Relaxed point defects in InNaP2S6 (R3)

Each is one defect in a periodic cell, named by the atoms that it adds and removes. Nearby atoms may have rearranged, and its site needn't be the most stable one. Unless it was free, the lattice is the bulk crystal's, which may come from another functional.

P in place of one S atom (In5Na5P11S29, charge -2, atomic moments summing to 0.7 μB), loosely relaxed in r2SCAN+rVV10:
50
Lattice="0 -7.2052 -6.5644 9.3598 -5.4039 0 -3.1199 -9.0065 6.5644" pbc="T T T"
P 3.101 -8.968 -5.465
S 7.277 -12.754 -4.924
S 4.001 -10.699 -4.866
S 1.155 -8.897 -4.872
S 2.302 -14.306 -1.759
S 5.238 -16.374 -1.685
S -1.204 -12.552 -1.71
S 5.158 -12.537 -1.687
S 2.17 -10.955 -1.702
S 8.315 -10.872 -1.68
S 5.295 -8.937 -1.656
S -0.841 -8.831 -1.718
S 8.123 -7.085 -1.709
S 5.135 -5.56 -1.707
S 1.96 -7.041 -1.635
S 2.195 -3.507 -1.645
P 3.182 -12.595 -1.154
P 6.245 -18.027 -1.109
P 6.188 -7.189 -1.132
P 0.001 -7.13 -1.102
In 3.043 -16.325 -0.114
Na 0.032 -14.402 -0.065
In -3.107 -16.188 -0.017
Na 6.34 -14.457 0.002
In 6.247 -10.819 -0.037
In 3.083 -5.31 0.015
Na -0.041 -3.518 -0.014
In 0.034 -10.819 0.091
Na 3.068 -9.021 0.079
P 6.196 -18.04 1.134
P 3.177 -12.713 1.08
P 6.207 -7.181 1.097
P 0.019 -7.114 1.14
S 4.075 -14.465 1.579
S 4.248 -17.992 1.682
S 1.017 -16.352 1.713
S -2.231 -14.364 1.677
S 1.283 -12.655 1.734
S 7.418 -12.447 1.677
S 4.228 -11.061 1.664
S 7.084 -8.91 1.677
S 4.27 -7.064 1.678
S 1.021 -5.421 1.673
S -2.15 -11.034 1.788
S 0.908 -8.765 1.828
P 2.001 -10.688 4.742
S 5.31 -12.555 4.899
S -1.131 -9.157 4.898
P 0.059 -10.771 5.418
Na 3.067 -12.598 6.517

S in place of one Na atom (In5Na4P10S31, charge +1), loosely relaxed in r2SCAN+rVV10:
50
Lattice="0 -7.2052 -6.5644 9.3598 -5.4039 0 -3.1199 -9.0065 6.5644" pbc="T T T"
In 9.213 -12.585 -6.206
P 3.134 -8.943 -5.472
S 4.016 -10.671 -4.879
S 1.183 -8.969 -4.899
S 7.126 -12.743 -4.738
S 5.314 -16.55 -1.782
S 2.574 -14.386 -1.8
S 2.303 -3.404 -1.78
S -1.114 -12.932 -1.75
S 5.154 -12.33 -1.688
S 8.248 -11.056 -1.665
S 2.02 -11.036 -1.693
S 5.447 -8.924 -1.675
S 1.958 -7.01 -1.683
S -0.751 -9.042 -1.639
S 8.177 -6.975 -1.573
S 5.118 -5.544 -1.645
P 6.184 -18.193 -1.087
P 3.221 -12.6 -1.147
P 0.024 -7.231 -1.1
P 6.224 -7.159 -1.071
S -0.506 -14.591 -0.704
Na 6.254 -14.411 -0.187
Na 0.008 -3.605 -0.153
Na 3.152 -9 -0.134
Na 3.067 -19.755 -0.013
In 3.095 -16.086 0.083
In 6.26 -10.781 0.104
In 3.125 -5.412 0.082
In 0.209 -10.783 0.181
P 6.238 -18.038 1.149
P 3.159 -12.62 1.091
P 0.014 -7.207 1.128
P 6.186 -7.213 1.16
S -2.042 -10.949 1.541
S 0.955 -16.256 1.634
S 1.204 -12.666 1.628
S 4.275 -17.83 1.658
S 4.118 -14.304 1.688
S 7.427 -12.587 1.686
S 4.135 -10.943 1.691
S 7.183 -8.902 1.703
S 4.242 -7.185 1.714
S 1.012 -5.519 1.667
S 0.992 -8.877 1.766
S -2.363 -14.295 1.973
S 2.005 -10.541 4.841
S -1.224 -9.148 4.84
S 5.34 -12.746 4.992
P 0.098 -10.754 5.424

S in place of one Na atom (In5Na4P10S31, charge +3), loosely relaxed in r2SCAN+rVV10:
50
Lattice="0 -7.2052 -6.5644 9.3598 -5.4039 0 -3.1199 -9.0065 6.5644" pbc="T T T"
P 3.084 -8.957 -5.455
S 7.264 -12.778 -4.855
S 1.157 -8.894 -4.885
S 4.057 -10.582 -4.811
S 4.926 -12.585 -1.757
S 5.341 -16.448 -1.74
S 1.982 -10.972 -1.689
S 8.205 -11.001 -1.724
S -0.866 -8.951 -1.7
S 5.351 -8.958 -1.701
S 8.155 -7.088 -1.706
S 1.913 -6.992 -1.715
S 5.118 -5.579 -1.695
S 2.281 -3.384 -1.726
S 2.034 -14.398 -1.565
S -1.031 -12.677 -1.578
P 6.287 -18.118 -1.107
P 3.033 -12.586 -1.118
P -0.022 -7.177 -1.137
P 6.202 -7.203 -1.112
Na 3.118 -8.959 -0.052
Na -0.022 -3.625 -0.07
In 3.301 -16.319 0.024
S 0.056 -14.42 -0.018
Na 6.264 -14.365 -0.048
In 6.227 -10.8 0.01
In 0.02 -10.668 0.032
In 9.244 -5.492 0.037
In 3.115 -5.407 0.038
Na 6.221 -3.656 -0.029
P 6.353 -18.015 1.103
P 3.102 -12.713 1.088
P -0.014 -7.173 1.102
P 6.21 -7.222 1.126
S 0.998 -16.184 1.563
S -1.992 -14.366 1.599
S 1.066 -12.72 1.592
S 4.433 -18.07 1.73
S 4.038 -14.416 1.662
S 7.401 -12.497 1.694
S 4.029 -11.049 1.711
S -2.031 -10.943 1.665
S 7.094 -8.958 1.694
S 0.91 -8.896 1.705
S 4.27 -7.095 1.711
S 1.046 -5.529 1.675
S 5.395 -12.622 4.894
S 2.036 -10.659 4.886
S -0.943 -8.965 5.012
P 0.098 -10.737 5.467

S in place of one Na atom (In5Na4P10S31, charge -1), loosely relaxed in r2SCAN+rVV10:
50
Lattice="0 -7.2052 -6.5644 9.3598 -5.4039 0 -3.1199 -9.0065 6.5644" pbc="T T T"
Na 6.184 -10.771 -6.505
P 2.96 -9.267 -5.349
S 7.312 -12.741 -4.913
S 3.843 -11.023 -4.876
S 1.009 -9.008 -4.922
S 4.14 -7.972 -4.28
S 5.137 -16.342 -1.777
S 2.269 -14.156 -1.845
S 1.882 -7.1 -1.776
S -1.209 -12.566 -1.702
S 5.079 -12.327 -1.725
S 8.229 -11.009 -1.72
S 2.017 -10.848 -1.748
S -0.891 -8.978 -1.746
S 8.213 -6.996 -1.721
S 5.171 -5.593 -1.728
S 2.274 -3.527 -1.695
S 5.484 -8.976 -1.605
P 6.206 -17.969 -1.163
P 3.121 -12.466 -1.202
P -0.057 -7.23 -1.166
P 6.294 -7.181 -1.128
Na 6.23 -14.36 -0.179
Na -0.031 -3.606 -0.169
In 3.091 -15.945 -0.1
In -0.026 -10.906 -0.066
Na 3.104 -8.962 -0.084
In 3.079 -5.492 -0.112
In -3.037 -16.091 -0.008
In 6.28 -10.804 0.111
S 0.917 -15.389 1.036
P 3.145 -12.455 1.047
P 6.167 -17.931 1.062
P -0.036 -7.246 1.065
P 6.278 -7.189 1.098
S 4.212 -17.736 1.598
S 4.143 -14.125 1.599
S -2.102 -10.899 1.597
S 4.192 -10.808 1.633
S 0.859 -8.956 1.627
S 4.327 -7.147 1.642
S 1.013 -5.595 1.568
S -2.307 -14.232 1.688
S 7.388 -12.588 1.668
S 1.243 -12.315 1.69
S 7.215 -8.891 1.69
S 5.306 -12.51 4.876
S -1.077 -9.191 4.89
S 1.928 -10.676 4.994
P -0.013 -10.781 5.527

S in place of one Na atom (In5Na4P10S31, charge -3), loosely relaxed in r2SCAN+rVV10:
50
Lattice="0 -7.2052 -6.5644 9.3598 -5.4039 0 -3.1199 -9.0065 6.5644" pbc="T T T"
Na 6.345 -10.866 -6.386
P 3.057 -9.108 -5.393
S 1.1 -8.678 -5.051
S 3.839 -10.893 -4.792
S 7.263 -12.83 -4.737
S 4.168 -7.683 -4.551
S 2.905 -14.187 -2.231
S 4.883 -16.554 -1.692
S -1.348 -12.289 -1.711
S 1.904 -10.966 -1.701
S -0.894 -8.981 -1.651
S 1.904 -7.175 -1.669
S 8.181 -7.019 -1.742
S 5.134 -12.161 -1.582
S 8.274 -10.993 -1.621
S 5.426 -8.96 -1.581
S 5.171 -5.59 -1.595
S 2.327 -3.851 -1.584
P 3.146 -12.513 -1.229
P -0.04 -7.235 -1.092
P 6.333 -7.197 -1.11
P 6.135 -17.989 -1.048
S 0.492 -14.596 -0.662
Na 6.008 -14.429 -0.324
In 2.484 -15.966 -0.09
Na 3.106 -9.114 -0.088
Na 0.005 -3.452 -0.125
In -1.679 -15.44 0.006
In -0.083 -10.909 0.092
In 3.162 -5.58 0.095
In 6.276 -10.734 0.189
P 3.009 -12.59 1.062
P -0.041 -7.246 1.131
P 6.317 -7.192 1.123
P 6.097 -17.85 1.192
S 3.851 -14.367 1.539
S -2.228 -10.73 1.564
S 4.326 -7.312 1.603
S 0.97 -5.578 1.65
S 4.161 -17.709 1.679
S 7.375 -12.621 1.702
S 4.127 -11.008 1.714
S 0.908 -8.939 1.688
S 7.223 -8.936 1.73
S 1.148 -12.389 1.823
S -2.377 -14.046 2.041
S -1.265 -9.806 4.519
S 1.965 -10.855 4.993
S 5.607 -12.723 5.169
P -0.007 -11.038 5.432

S in place of one Na atom (In5Na4P10S31, charge +2, atomic moments summing to 0.7 μB), loosely relaxed in r2SCAN+rVV10:
50
Lattice="0 -7.2052 -6.5644 9.3598 -5.4039 0 -3.1199 -9.0065 6.5644" pbc="T T T"
In 9.156 -12.655 -6.26
P 3.13 -8.947 -5.442
S 4.022 -10.67 -4.859
S 1.173 -8.967 -4.897
S 7.13 -12.746 -4.74
S 5.325 -16.546 -1.815
S 2.49 -14.397 -1.778
S 2.304 -3.354 -1.788
S -1.093 -12.899 -1.691
S 5.095 -12.373 -1.724
S 8.24 -11.054 -1.699
S 1.973 -11.039 -1.707
S 5.438 -8.944 -1.687
S 1.953 -6.978 -1.69
S -0.745 -9.036 -1.633
S 8.169 -7.006 -1.596
S 5.107 -5.562 -1.635
P 6.159 -18.193 -1.105
P 3.174 -12.581 -1.149
P 0.022 -7.219 -1.106
P 6.211 -7.18 -1.067
S -0.383 -14.529 -0.622
Na 6.257 -14.4 -0.197
Na 3.143 -8.99 -0.157
Na 0.014 -3.63 -0.151
In 3.101 -16.124 0.132
In 6.26 -10.788 0.084
In 3.123 -5.431 0.113
In 0.205 -10.739 0.207
P 6.246 -18.023 1.121
P 3.14 -12.621 1.087
P 0.013 -7.191 1.126
P 6.192 -7.23 1.169
S 1.186 -12.66 1.635
S -2.059 -10.944 1.55
S 4.307 -17.902 1.697
S 0.956 -16.251 1.657
S 4.111 -14.31 1.67
S 7.423 -12.574 1.685
S 4.126 -10.949 1.669
S 7.19 -8.915 1.705
S 4.249 -7.203 1.729
S 1.009 -5.508 1.682
S -2.246 -14.32 1.804
S 0.997 -8.856 1.776
S 2.023 -10.535 4.869
S -1.141 -9.049 4.899
S 5.336 -12.738 4.953
P 0.121 -10.75 5.465
Na 3.061 -12.572 6.541

S in place of one Na atom (In5Na4P10S31, charge -2, atomic moments summing to 0.7 μB), loosely relaxed in r2SCAN+rVV10:
50
Lattice="0 -7.2052 -6.5644 9.3598 -5.4039 0 -3.1199 -9.0065 6.5644" pbc="T T T"
Na 6.339 -10.948 -6.387
P 3.055 -9.08 -5.387
S 1.085 -8.658 -5.112
S 3.831 -10.868 -4.805
S 7.259 -12.873 -4.725
S 4.142 -7.673 -4.487
S 2.531 -14.222 -2.161
S 4.953 -16.512 -1.684
S 5.014 -12.292 -1.707
S 8.224 -11.006 -1.695
S 1.872 -10.938 -1.706
S -0.91 -8.991 -1.676
S 1.875 -7.129 -1.71
S 8.151 -7 -1.728
S -1.27 -12.406 -1.631
S 5.397 -8.975 -1.618
S 5.135 -5.616 -1.601
S 2.333 -3.767 -1.61
P 3.049 -12.522 -1.241
P -0.065 -7.23 -1.14
P 6.304 -7.214 -1.095
P 6.168 -17.993 -1.046
S 0.726 -14.691 -0.303
Na 6.059 -14.38 -0.273
In -1.71 -15.463 -0.078
Na 3.086 -9.052 -0.118
Na -0.026 -3.464 -0.15
In 2.772 -16.181 0.101
In -0.079 -10.845 0.113
In 6.24 -10.76 0.078
In 3.136 -5.553 0.082
P 3.004 -12.57 1.054
P -0.059 -7.21 1.082
P 6.279 -7.222 1.148
P 6.149 -17.873 1.186
S 3.913 -14.308 1.58
S 4.138 -10.976 1.632
S -2.242 -10.733 1.591
S 0.938 -5.532 1.599
S 4.205 -17.818 1.738
S 7.357 -12.6 1.652
S 7.171 -8.984 1.71
S 0.911 -8.884 1.663
S 4.282 -7.279 1.651
S 1.172 -12.299 1.868
S -2.256 -14.06 1.974
S -1.137 -9.679 4.471
S 2.028 -10.857 5.023
S 5.583 -12.703 5.138
P 0.045 -10.985 5.439

S in place of one In atom (In4Na5P10S31, charge +1), loosely relaxed in r2SCAN+rVV10:
50
Lattice="0 -7.2052 -6.5644 9.3598 -5.4039 0 -3.1199 -9.0065 6.5644" pbc="T T T"
P 3.068 -8.951 -5.472
S 7.442 -12.74 -4.987
S 1.068 -8.795 -4.979
S 3.881 -10.689 -4.837
S 5.092 -16.512 -1.732
S 2.303 -14.36 -1.69
S -1.194 -12.498 -1.71
S 5.089 -12.458 -1.69
S 2.053 -10.979 -1.677
S 8.288 -11.007 -1.703
S -0.833 -8.981 -1.69
S 5.495 -8.921 -1.7
S 1.961 -7.084 -1.689
S 5.165 -5.55 -1.689
S 2.24 -3.55 -1.693
S 8.262 -6.969 -1.616
P 6.243 -18.062 -1.121
P 3.146 -12.599 -1.122
P 0.012 -7.222 -1.123
P 6.264 -7.148 -1.108
Na 6.248 -14.47 -0.067
Na 0.005 -14.402 -0.067
In 3.108 -16.192 0.046
In 0.04 -10.824 0.018
In 6.278 -10.841 0.037
Na 3.173 -8.986 -0.005
In 3.105 -5.408 0.011
Na -0.008 -3.623 -0.038
P 6.212 -18.069 1.091
P 3.144 -12.623 1.111
P 0.006 -7.237 1.11
P 6.303 -7.193 1.104
S -2.28 -14.47 1.587
S 4.287 -17.935 1.706
S 1.014 -16.344 1.683
S 4.042 -14.354 1.685
S 7.422 -12.558 1.684
S 1.2 -12.539 1.686
S -2.043 -11.081 1.693
S 4.202 -10.987 1.695
S 0.895 -8.96 1.705
S 7.157 -8.922 1.703
S 4.388 -7.011 1.732
S 1.066 -5.597 1.676
S 1.85 -10.583 4.848
S -1.231 -9.167 4.921
S 5.399 -12.681 4.952
P -0.068 -10.796 5.445
S 6.236 -14.409 6.543
Na 3.054 -12.558 6.545

S in place of one In atom (In4Na5P10S31, charge -1), loosely relaxed in r2SCAN+rVV10:
50
Lattice="0 -7.2052 -6.5644 9.3598 -5.4039 0 -3.1199 -9.0065 6.5644" pbc="T T T"
Na 6.461 -11.044 -6.466
P 3.19 -8.917 -5.566
S 1.156 -8.553 -4.937
S 3.844 -10.642 -4.772
S 7.042 -12.924 -4.567
S 2.237 -14.39 -1.756
S 5.206 -16.307 -1.687
S 5.021 -12.505 -1.714
S -1.167 -12.384 -1.675
S 1.978 -11.037 -1.714
S 8.244 -10.978 -1.708
S -0.875 -8.97 -1.659
S 5.376 -8.95 -1.696
S 1.898 -7.063 -1.726
S 8.133 -6.954 -1.6
S 5.106 -5.598 -1.601
S 2.269 -3.633 -1.599
P 6.238 -17.989 -1.158
P 3.082 -12.645 -1.152
P -0.032 -7.195 -1.148
P 6.258 -7.202 -1.049
Na -0.115 -14.533 -0.318
Na 3.096 -9.048 -0.19
In 3.142 -16.262 -0.112
Na 6.234 -14.388 -0.003
In 6.193 -10.789 -0.016
Na -0.082 -3.452 -0.04
In 0.001 -10.804 0.072
In 3.139 -5.456 0.074
S -2.523 -15.886 0.545
P 6.213 -17.94 1.079
P 3.08 -12.664 1.075
P -0.02 -7.195 1.076
P 6.128 -7.252 1.201
S 1.107 -16.292 1.562
S 3.98 -14.384 1.65
S 1.128 -12.608 1.626
S 4.102 -11.011 1.636
S 0.958 -8.892 1.616
S 4.122 -7.285 1.645
S 0.996 -5.527 1.631
S 4.301 -17.933 1.687
S 7.41 -12.543 1.681
S 7.035 -9.03 1.696
S -2.027 -14.17 1.799
S -2.076 -10.968 1.76
S -0.85 -9.375 4.476
S 5.481 -12.519 4.89
S 2.103 -10.946 4.964
P 0.088 -10.861 5.312

S in place of one In atom (In4Na5P10S31, charge -3), loosely relaxed in r2SCAN+rVV10:
50
Lattice="0 -7.2052 -6.5644 9.3598 -5.4039 0 -3.1199 -9.0065 6.5644" pbc="T T T"
P 3.393 -9.106 -5.357
S 8.512 -12.633 -5.111
S 4.502 -10.793 -5.004
S 6.643 -13.015 -4.512
S 1.686 -9.126 -4.429
S 7.919 -7.105 -1.898
S 8.241 -10.913 -1.764
S 5.19 -9.039 -1.758
S 5.227 -16.329 -1.737
S 2.224 -14.44 -1.683
S 4.976 -12.547 -1.749
S -1.068 -12.338 -1.71
S 1.969 -11.085 -1.732
S -0.807 -8.919 -1.725
S 1.91 -6.934 -1.708
S 5.001 -5.634 -1.64
S 2.238 -3.576 -1.49
P 6.33 -17.988 -1.185
P 6.106 -7.282 -1.204
P -0.024 -7.12 -1.21
P 3.051 -12.679 -1.136
Na 2.944 -9.042 -0.264
Na 6.236 -14.353 -0.164
In 3.226 -16.364 -0.068
Na -0.094 -14.529 -0.113
In 6.218 -10.822 -0.138
In -0.039 -10.792 0.095
Na 0.05 -2.552 0.134
In 3.129 -5.332 0.174
P -0.034 -7.132 1.023
P 6.41 -17.946 1.074
P 3.109 -12.635 1.077
P 5.959 -7.444 1.062
S 4.115 -10.943 1.541
S 4.435 -17.98 1.579
S 1.299 -16.388 1.63
S 4.057 -14.314 1.646
S 7.384 -12.518 1.592
S -2.13 -10.724 1.592
S 7.077 -9.06 1.553
S 0.901 -8.837 1.635
S 4.009 -7.417 1.612
S 0.927 -5.446 1.623
S 1.165 -12.579 1.657
S -1.873 -13.994 1.812
S 5.646 -12.483 4.702
S 2.009 -10.817 4.863
S -1.111 -9.343 5.011
P 0.065 -10.831 5.54
Na 3.622 -12.932 6.413

S in place of one In atom (In4Na5P10S31, charge -2, atomic moments summing to 0.6 μB), loosely relaxed in r2SCAN+rVV10:
50
Lattice="0 -7.2052 -6.5644 9.3598 -5.4039 0 -3.1199 -9.0065 6.5644" pbc="T T T"
Na 6.577 -11.04 -6.536
S 0.719 -7.406 -5.605
P 3.38 -9.102 -5.511
S 4.206 -10.815 -4.857
S 1.394 -9.105 -4.791
S 6.931 -12.917 -4.596
S 4.932 -12.493 -1.763
S 8.179 -10.962 -1.756
S 1.866 -6.996 -1.782
S 5.216 -16.33 -1.744
S 2.109 -14.381 -1.68
S 1.914 -11.03 -1.741
S 5.332 -8.964 -1.73
S -0.866 -8.937 -1.73
S 8.091 -6.963 -1.669
S 5.083 -5.609 -1.656
S -1.135 -12.374 -1.614
S 2.336 -3.623 -1.599
P 3.006 -12.633 -1.16
P -0.06 -7.159 -1.207
P 6.265 -17.975 -1.078
P 6.229 -7.209 -1.108
Na 3.019 -9.031 -0.29
Na 6.188 -14.302 -0.164
Na -0.069 -3.438 -0.156
In 3.174 -16.244 -0.139
Na -0.331 -14.587 -0.026
In 6.154 -10.772 -0.045
In -0.078 -10.763 0.098
In 3.168 -5.459 0.074
P -0.038 -7.153 1.022
P 3.036 -12.611 1.063
P 6.089 -7.26 1.146
P 6.258 -17.799 1.165
S 1.168 -16.409 1.621
S 3.969 -14.309 1.618
S 1.094 -12.559 1.648
S 7.394 -12.507 1.631
S 4.056 -10.942 1.585
S -2.165 -10.64 1.64
S 7.051 -9.011 1.629
S 0.939 -8.835 1.599
S 4.081 -7.373 1.581
S 0.974 -5.481 1.578
S 4.289 -17.793 1.656
S -2.125 -13.887 2.018
S -0.806 -9.348 4.647
S 2.159 -10.927 4.915
S 5.609 -12.551 4.985
P 0.168 -10.875 5.368

S in place of one P atom (In5Na5P9S31, charge +3), loosely relaxed in r2SCAN+rVV10:
50
Lattice="0 -7.2052 -6.5644 9.3598 -5.4039 0 -3.1199 -9.0065 6.5644" pbc="T T T"
In 0.024 -7.202 -6.538
P 3.13 -8.96 -5.433
S 7.245 -12.734 -4.924
S 1.167 -8.983 -4.921
S 4.145 -10.597 -4.736
S 1.901 -6.955 -2.057
S 8.188 -11.06 -2.006
S -0.758 -8.973 -1.973
S -0.008 -7.193 -1.899
S 8.169 -6.988 -1.753
S 5.072 -16.419 -1.718
S 2.348 -14.345 -1.697
S -1.183 -12.326 -1.733
S 5.506 -9.042 -1.711
S 5.042 -5.687 -1.711
S 5.049 -12.33 -1.559
S 2.356 -3.671 -1.581
S 1.914 -11.002 -1.54
P 6.225 -17.988 -1.164
P 6.261 -7.227 -1.151
P 3.093 -12.598 -1.02
Na -0.019 -14.476 -0.277
Na 3.09 -8.878 -0.283
Na -0.061 -3.598 -0.261
Na 6.257 -14.446 -0.231
In 3.118 -16.214 0.091
In 0.012 -11.164 0.265
In 5.92 -10.671 0.286
In 3.41 -5.209 0.261
P 6.238 -18.015 1.073
P 6.249 -7.197 1.089
P 3.108 -12.676 1.21
P -0.001 -7.2 1.542
S -2.149 -14.309 1.614
S 7.402 -12.611 1.645
S 0.984 -8.887 1.649
S 0.968 -5.496 1.605
S 4.315 -17.97 1.689
S 0.99 -16.284 1.686
S 4.116 -14.345 1.726
S -2.103 -10.93 1.679
S 7.181 -8.913 1.697
S 4.292 -7.181 1.686
S 1.172 -12.761 1.832
S 3.952 -10.922 1.844
S 5.499 -12.577 4.8
S -1.135 -9.32 4.824
S 1.949 -10.627 4.863
P 0.035 -10.845 5.467
Na 3.205 -12.586 6.334

S in place of one P atom (In5Na5P9S31, charge -1), loosely relaxed in r2SCAN+rVV10:
50
Lattice="0 -7.2052 -6.5644 9.3598 -5.4039 0 -3.1199 -9.0065 6.5644" pbc="T T T"
In 0.005 -7.216 -6.512
P 3.138 -9.007 -5.479
S 7.238 -12.731 -4.94
S 4.095 -10.689 -4.883
S 1.189 -8.99 -4.92
S -0.005 -7.206 -2.369
S 8.199 -10.999 -1.791
S -0.821 -9.009 -1.79
S 1.964 -7.014 -1.786
S 5.138 -16.358 -1.671
S 2.289 -14.377 -1.674
S 5.06 -12.46 -1.665
S 2.011 -11.012 -1.675
S 8.142 -7.039 -1.673
S 2.312 -3.571 -1.682
S -1.162 -12.329 -1.646
S 5.455 -9.063 -1.606
S 5.019 -5.708 -1.649
P 6.256 -17.957 -1.114
P 3.122 -12.61 -1.109
P 6.209 -7.257 -1.082
Na -0.015 -14.378 -0.146
Na 3.059 -8.971 -0.069
Na -0.006 -3.7 -0.099
Na 6.332 -14.351 -0.041
In 3.135 -16.197 0.056
In 6.285 -10.919 0.182
In 0.074 -10.711 0.164
In 3.023 -5.405 0.179
P 0.001 -7.201 0.847
P 6.229 -17.991 1.111
P 3.117 -12.624 1.121
P 6.238 -7.235 1.144
S 1.02 -16.341 1.649
S -2.185 -14.305 1.646
S 4.273 -17.981 1.656
S 4.057 -14.328 1.703
S 1.173 -12.596 1.69
S -2.124 -10.951 1.731
S 4.105 -10.948 1.69
S 0.877 -8.916 1.745
S 7.193 -8.912 1.735
S 4.308 -7.167 1.746
S 1.055 -5.581 1.733
S 7.451 -12.505 1.764
S 1.931 -10.614 4.847
S 5.459 -12.529 4.864
S -1.129 -9.201 4.861
P -0.002 -10.8 5.422
Na 3.092 -12.627 6.364

S in place of one P atom (In5Na5P9S31, charge -3), loosely relaxed in r2SCAN+rVV10:
50
Lattice="0 -7.2052 -6.5644 9.3598 -5.4039 0 -3.1199 -9.0065 6.5644" pbc="T T T"
P 3.156 -8.953 -5.469
S 7.321 -12.792 -4.996
S 1.217 -9.005 -4.94
S 4.136 -10.637 -4.835
S -0.294 -7.509 -2.18
S 7.877 -11.25 -2.012
S -1.326 -9.269 -1.971
S 5.45 -5.635 -1.75
S 4.937 -12.485 -1.729
S 1.96 -10.963 -1.734
S 5.502 -9.017 -1.707
S 8.391 -7.303 -1.665
S 2.501 -3.452 -1.713
S 5.13 -16.423 -1.634
S 2.145 -14.35 -1.599
S -1.222 -12.558 -1.629
S 2.216 -6.542 -1.349
P 6.388 -7.265 -1.182
P 6.209 -18.049 -1.077
P 3.027 -12.577 -1.135
Na 0.184 -4.209 -0.419
Na 3.097 -8.824 -0.259
In -0.115 -10.554 -0.089
Na 6.203 -14.34 0.011
In 0.02 -0.103 -0.037
In 3.114 -16.127 0.111
In 6.349 -10.928 0.071
Na -0.036 -14.32 0.153
In 3.045 -5.464 0.559
P 0.001 -6.998 0.845
P 6.383 -7.305 1.039
P 6.19 -18.022 1.148
P 3.06 -12.494 1.086
S 0.859 -8.843 1.505
S 4.117 -10.843 1.575
S 7.354 -8.992 1.585
S 4.234 -17.925 1.701
S -2.309 -14.354 1.733
S 4 -14.207 1.69
S 7.393 -12.536 1.74
S 1.143 -12.366 1.686
S -2.141 -10.978 1.71
S 1.039 -16.328 1.776
S 4.503 -7.292 1.79
S 0.986 -5.577 2.089
S 5.326 -12.577 4.911
S 2.023 -10.511 4.914
S -1.002 -9.019 4.946
P 0.062 -10.703 5.422
Na 3.072 -12.612 6.464

S in place of one P atom (In5Na5P9S31, charge -5), loosely relaxed in r2SCAN+rVV10:
50
Lattice="0 -7.2052 -6.5644 9.3598 -5.4039 0 -3.1199 -9.0065 6.5644" pbc="T T T"
In 0.049 -7.256 -6.355
P 3.246 -9.111 -5.5
S 4.37 -10.739 -4.923
S 1.387 -9.324 -4.874
S 6.955 -12.882 -4.76
S -0.327 -7.411 -2.413
S 7.855 -11.174 -2.01
S -1.212 -9.176 -1.966
S 1.927 -11.013 -1.761
S 4.898 -12.5 -1.749
S 5.374 -9.073 -1.657
S 2.574 -3.541 -1.731
S 5.184 -16.193 -1.589
S 2.07 -14.362 -1.61
S -1.177 -12.401 -1.558
S 8.269 -7.391 -1.641
S 5.407 -5.675 -1.647
S 2.116 -6.645 -1.335
P 2.992 -12.61 -1.15
P 6.218 -17.883 -1.062
P 6.34 -7.348 -1.101
Na 0.211 -4.123 -0.416
Na 3 -8.905 -0.304
In 3.114 -16.17 0.039
Na 6.212 -14.188 -0.047
In -0.117 -10.519 0.004
Na -0.182 -14.432 0.1
In 6.315 -10.892 0.1
In 3.181 -5.478 0.424
P 0.037 -7.044 0.75
P 3.011 -12.532 1.067
P 6.197 -7.36 1.134
P 6.251 -17.812 1.2
S 4.036 -10.867 1.55
S 0.908 -8.825 1.555
S 4.269 -17.842 1.69
S 1.05 -16.407 1.711
S 3.955 -14.223 1.674
S 7.412 -12.496 1.733
S 1.086 -12.444 1.651
S -2.225 -10.644 1.676
S 7.249 -9.023 1.659
S 4.265 -7.497 1.743
S 0.984 -5.559 1.914
S -2.142 -13.919 2.01
S 5.4 -12.301 4.748
S -0.821 -9.173 4.802
S 2.172 -10.702 4.94
P 0.17 -10.786 5.384
Na 3.365 -12.715 6.481

S in place of one P atom (In5Na5P9S31, charge -2, atomic moments summing to 0.7 μB), loosely relaxed in r2SCAN+rVV10:
50
Lattice="0 -7.2052 -6.5644 9.3598 -5.4039 0 -3.1199 -9.0065 6.5644" pbc="T T T"
P 3.146 -9.011 -5.479
S 7.267 -12.741 -4.968
S 4.062 -10.729 -4.908
S 1.198 -8.986 -4.931
S -0.207 -7.32 -2.322
S 8.052 -11.047 -1.876
S -1.104 -9.088 -1.84
S 5.145 -16.375 -1.652
S 2.23 -14.364 -1.656
S 5.019 -12.482 -1.68
S 2.009 -10.989 -1.693
S 5.457 -9.023 -1.656
S 8.254 -7.141 -1.68
S 2.246 -6.944 -1.654
S 5.253 -5.63 -1.693
S 2.366 -3.525 -1.72
S -1.177 -12.424 -1.63
P 6.246 -17.991 -1.097
P 3.089 -12.6 -1.115
P 6.285 -7.246 -1.13
Na 0.048 -3.833 -0.177
Na 3.106 -8.96 -0.083
Na -0.009 -14.358 -0.015
Na 6.246 -14.345 0.031
In 0.002 -0.043 0.017
In 3.121 -16.182 0.057
In 6.317 -10.913 0.123
In 0.016 -10.592 0.058
In 3.004 -5.504 0.163
P 0.004 -7.145 0.879
P 6.22 -17.999 1.128
P 3.089 -12.574 1.115
P 6.289 -7.244 1.092
S 4.263 -17.941 1.675
S 1.043 -16.366 1.699
S -2.236 -14.327 1.683
S 4.002 -14.295 1.707
S 1.153 -12.482 1.682
S -2.121 -10.959 1.726
S 4.131 -10.93 1.673
S 0.869 -8.901 1.732
S 7.235 -8.934 1.674
S 7.421 -12.488 1.776
S 4.384 -7.173 1.751
S 1.05 -5.574 1.842
S 5.396 -12.539 4.891
S 1.968 -10.599 4.867
S -1.069 -9.132 4.902
P 0.02 -10.778 5.419
Na 3.084 -12.61 6.437
